Relaxed crystal structures

KC3H (Imma), relaxed in r2SCAN:
{"group": "Imma", "cell": {"a": 10.096, "b": 3.758, "c": 7.305}, "sites": [["K", "4d", 0.25, 0.25, 0.75], ["C", "4e", 0, 0.25, 0.2143], ["C", "8h", 0, 0.0586, 0.9055], ["H", "4e", 0, 0.25, 0.3635]]}

KBC6H2 (C2/m), relaxed in r2SCAN:
{"group": "C2/m", "cell": {"a": 11.687, "b": 11.021, "c": 4.376, "beta": 93.17}, "sites": [["K", "4e", 0.25, 0.25, 0], ["C", "4i", -0.0001, 0, 0.3354], ["C", "4i", 0.1065, 0, 0.184], ["C", "4i", 0.1058, 0, 0.8496], ["C", "4i", 0.2118, 0, 0.365], ["C", "4i", 0.2112, 0, 0.697], ["C", "4i", 0.3172, 0, 0.8704], ["B", "4i", 0.3253, 0, 0.2064], ["H", "4i", 0.4179, 0, 0.3364], ["H", "4i", 0.3931, 0, 0.7408]]}

BaB2C5H2 (C2/m), relaxed in r2SCAN:
{"group": "C2/m", "cell": {"a": 11.51, "b": 10.559, "c": 4.592, "beta": 93.47}, "sites": [["Ba", "4e", 0.25, 0.25, 0], ["C", "4i", -0.0016, 0, 0.3422], ["B", "4i", 0.1124, 0, 0.1708], ["C", "4i", 0.1119, 0, 0.8317], ["C", "4i", 0.2321, 0, 0.348], ["B", "4i", 0.2301, 0, 0.6857], ["C", "4i", 0.3374, 0, 0.1992], ["C", "4i", 0.3414, 0, 0.8936], ["H", "4i", 0.4197, 0, 0.3316], ["H", "4i", 0.4284, 0, 0.8127]]}

CaC4 (Cmcm), relaxed in r2SCAN:
{"group": "Cmcm", "cell": {"a": 3.977, "b": 13.738, "c": 4.34}, "sites": [["Ca", "4c", 0, 0.1875, 0.25], ["C", "8f", 0, 0.364, 0.0903], ["C", "8f", 0, 0.4546, 0.9176]]}

BaNiC2 (P4/mmm), relaxed in r2SCAN:
{"group": "P4/mmm", "cell": {"a": 4.187, "c": 4.839}, "sites": [["Ba", "1d", 0.5, 0.5, 0.5], ["Ni", "1a", 0, 0, 0], ["C", "2g", 0, 0, 0.3681]]}

BaNiC2 (P4/mmm), no spin, relaxed in r2SCAN:
{"group": "P4/mmm", "cell": {"a": 4.187, "c": 4.839}, "sites": [["Ba", "1d", 0.5, 0.5, 0.5], ["Ni", "1a", 0, 0, 0], ["C", "2g", 0, 0, 0.3681]]}

BaNiC2 (P4/nmm), relaxed in r2SCAN:
{"group": "P4/nmm", "origin": 2, "cell": {"a": 5.881, "c": 4.857}, "sites": [["Ba", "2c", 0.25, 0.25, 0.3528], ["Ni", "2a", 0.75, 0.25, 0], ["C", "4f", 0.75, 0.25, 0.3688]]}

BaNiC2 (P4/nmm), relaxed in PBEsol:
{"group": "P4/nmm", "origin": 2, "cell": {"a": 5.781, "c": 4.856}, "sites": [["Ba", "2c", 0.25, 0.25, 0.3403], ["Ni", "2a", 0.75, 0.25, 0], ["C", "4f", 0.75, 0.25, 0.3682]]}

RaNiC2 (P4/nmm), relaxed in r2SCAN:
{"group": "P4/nmm", "origin": 2, "cell": {"a": 6.071, "c": 4.862}, "sites": [["Ra", "2c", 0.25, 0.25, 0.3404], ["Ni", "2a", 0.75, 0.25, 0], ["C", "4f", 0.75, 0.25, 0.3689]]}

BaNiC2 (I-4m2), relaxed in PBEsol:
{"group": "I-4m2", "cell": {"a": 5.767, "c": 4.863}, "sites": [["Ba", "2c", 0, 0.5, 0.25], ["Ni", "2a", 0, 0, 0], ["C", "4e", 0, 0, 0.3685]]}

KCuC2 (P4/mmm), relaxed in r2SCAN:
{"group": "P4/mmm", "cell": {"a": 4.261, "c": 4.906}, "sites": [["K", "1d", 0.5, 0.5, 0.5], ["Cu", "1a", 0, 0, 0], ["C", "2g", 0, 0, 0.373]]}

KLiRa7Ni7C16 (Pm), relaxed in r2SCAN:
{"group": "Pm", "cell": {"a": 12.099, "b": 12.122, "c": 4.864, "beta": 94.99}, "sites": [["K", "1a", -0.0227, 0, 0.5167], ["Ra", "1a", 0.4878, 0, 0.258], ["Ra", "1b", -0.0019, 0.5, 0.338], ["Ra", "1b", 0.5007, 0.5, 0.3339], ["Ra", "2c", 0.254, 0.2561, 0.6525], ["Ra", "2c", 0.7539, 0.2459, 0.6513], ["Li", "1a", 0.1875, 0, 0.1109], ["C", "1a", 0.2506, 0, 0.5135], ["C", "1a", 0.2747, 0, 0.7688], ["Ni", "1a", 0.7346, 0, 0.0244], ["C", "1a", 0.7352, 0, 0.394], ["C", "1a", 0.7318, 0, 0.6551], ["Ni", "1b", 0.2474, 0.5, -0.0013], ["C", "1b", 0.2495, 0.5, 0.3684], ["C", "1b", 0.2502, 0.5, 0.6305], ["Ni", "1b", 0.7484, 0.5, 0.0005], ["C", "1b", 0.7503, 0.5, 0.3702], ["C", "1b", 0.7516, 0.5, 0.6326], ["Ni", "2c", 0.0105, 0.2427, 0.0437], ["C", "2c", 0.007, 0.2434, 0.4119], ["C", "2c", 0.0078, 0.2452, 0.6744], ["Ni", "2c", 0.5037, 0.2524, -0.0185], ["C", "2c", 0.4998, 0.2501, 0.3496], ["C", "2c", 0.5019, 0.2505, 0.612]]}
